Relaxed crystal structures

Li2MgSiSe4 (Pc), relaxed in r2SCAN+rVV10:
{"group": "Pn", "cell": {"a": 8.234, "b": 6.935, "c": 6.578, "beta": 90.35}, "sites": [["Li", "2a", 0.5, 0.1528, 0], ["Li", "2a", 0.7555, 0.6784, 0.0097], ["Mg", "2a", 0.2453, 0.6796, 0.0075], ["Si", "2a", -0.0006, 0.1771, 0.0085], ["Se", "2a", 0.0046, 0.1844, 0.3545], ["Se", "2a", 0.9955, 0.8692, 0.8895], ["Se", "2a", 0.228, 0.3248, 0.8925], ["Se", "2a", 0.7696, 0.3282, 0.8991]]}

Li2MgSiSe4 (I-4), relaxed in r2SCAN+rVV10:
{"group": "I-4", "cell": {"a": 5.875, "c": 10.861}, "sites": [["Li", "2a", 0, 0, 0], ["Li", "2c", 0, 0.5, 0.25], ["Mg", "2d", 0, 0.5, 0.75], ["Si", "2b", 0, 0, 0.5], ["Se", "8g", 0.2696, 0.2779, 0.1185]]}

BaMgSiSe4 (Ama2), relaxed in r2SCAN+rVV10:
{"group": "Ama2", "cell": {"a": 11.22, "b": 10.871, "c": 6.6}, "sites": [["Ba", "4a", 0, 0, 0], ["Mg", "4b", 0.25, 0.3352, 0.9247], ["Si", "4b", 0.25, 0.2194, 0.4902], ["Se", "8c", 0.0879, 0.2309, 0.6996], ["Se", "4b", 0.25, 0.0604, 0.2701], ["Se", "4b", 0.25, 0.3937, 0.2951]]}

LiAlSiSe4 (I-4), relaxed in r2SCAN+rVV10:
{"group": "I-4", "cell": {"a": 5.728, "c": 10.104}, "sites": [["Li", "2a", 0, 0, 0], ["Al", "2d", 0, 0.5, 0.75], ["Si", "2b", 0, 0, 0.5], ["Se", "8g", 0.265, 0.277, 0.1316]]}
